Relaxed structures: MgLa2

In MgLa2, every Mg atom was replaced by Sc, Sr or In. Each began in the structure of MgLa2, and the atoms and the lattice relaxed within its symmetry.

MgLa2 (I4/mmm), relaxed in PBEsol (our DFT code):
{"group": "I4/mmm", "cell": {"a": 3.914, "c": 12.27}, "sites": [["La", "4e", 0, 0, 0.3431], ["Mg", "2a", 0, 0, 0]]}

MgLa2 (I4/mmm), relaxed in LDA (VASP):
{"group": "I4/mmm", "cell": {"a": 3.863, "c": 12.076}, "sites": [["La", "4e", 0, 0, 0.3424], ["Mg", "2a", 0, 0, 0]]}

MgLa2 (I4/mmm), relaxed in vdW-DF3-opt2 (Quantum ESPRESSO):
{"group": "I4/mmm", "cell": {"a": 3.934, "c": 12.503}, "sites": [["La", "4e", 0, 0, 0.3444], ["Mg", "2a", 0, 0, 0]]}

ScLa2 (I4/mmm), relaxed in PBEsol (our DFT code):
{"group": "I4/mmm", "cell": {"a": 3.597, "c": 14.148}, "sites": [["La", "4e", 0, 0, 0.3377], ["Sc", "2a", 0, 0, 0]]}

ScLa2 (I4/mmm), relaxed in LDA (VASP):
{"group": "I4/mmm", "cell": {"a": 3.543, "c": 13.862}, "sites": [["La", "4e", 0, 0, 0.337], ["Sc", "2a", 0, 0, 0]]}

ScLa2 (I4/mmm), relaxed in vdW-DF3-opt2 (Quantum ESPRESSO):
{"group": "I4/mmm", "cell": {"a": 3.637, "c": 14.343}, "sites": [["La", "4e", 0, 0, 0.3397], ["Sc", "2a", 0, 0, 0]]}

ScLa2 (I4/mmm), relaxed in r2SCAN (our DFT code):
{"group": "I4/mmm", "cell": {"a": 3.698, "c": 14.415}, "sites": [["La", "4e", 0, 0, 0.3396], ["Sc", "2a", 0, 0, 0]]}

SrLa2 (I4/mmm), relaxed in LDA (VASP):
{"group": "I4/mmm", "cell": {"a": 3.653, "c": 16.481}, "sites": [["La", "4e", 0, 0, 0.3202], ["Sr", "2a", 0, 0, 0]]}

SrLa2 (I4/mmm), relaxed in vdW-DF3-opt2 (Quantum ESPRESSO):
{"group": "I4/mmm", "cell": {"a": 3.787, "c": 16.772}, "sites": [["La", "4e", 0, 0, 0.3218], ["Sr", "2a", 0, 0, 0]]}

InLa2 (I4/mmm), unstable to distortion according to a learned potential, relaxed in PBEsol (our DFT code):
{"group": "I4/mmm", "cell": {"a": 4.159, "c": 10.192}, "sites": [["In", "2a", 0, 0, 0], ["La", "4e", 0, 0, 0.3367]]}

InLa2 (I4/mmm), unstable to distortion according to a learned potential, relaxed in LDA (VASP):
{"group": "I4/mmm", "cell": {"a": 4.108, "c": 10.041}, "sites": [["In", "2a", 0, 0, 0], ["La", "4e", 0, 0, 0.335]]}

InLa2 (I4/mmm), unstable to distortion according to a learned potential, relaxed in vdW-DF3-opt2 (Quantum ESPRESSO):
{"group": "I4/mmm", "cell": {"a": 4.209, "c": 10.322}, "sites": [["In", "2a", 0, 0, 0], ["La", "4e", 0, 0, 0.3386]]}

InLa2 (I4/mmm), unstable to distortion according to a learned potential, relaxed in r2SCAN (our DFT code):
{"group": "I4/mmm", "cell": {"a": 4.264, "c": 10.307}, "sites": [["In", "2a", 0, 0, 0], ["La", "4e", 0, 0, 0.3373]]}
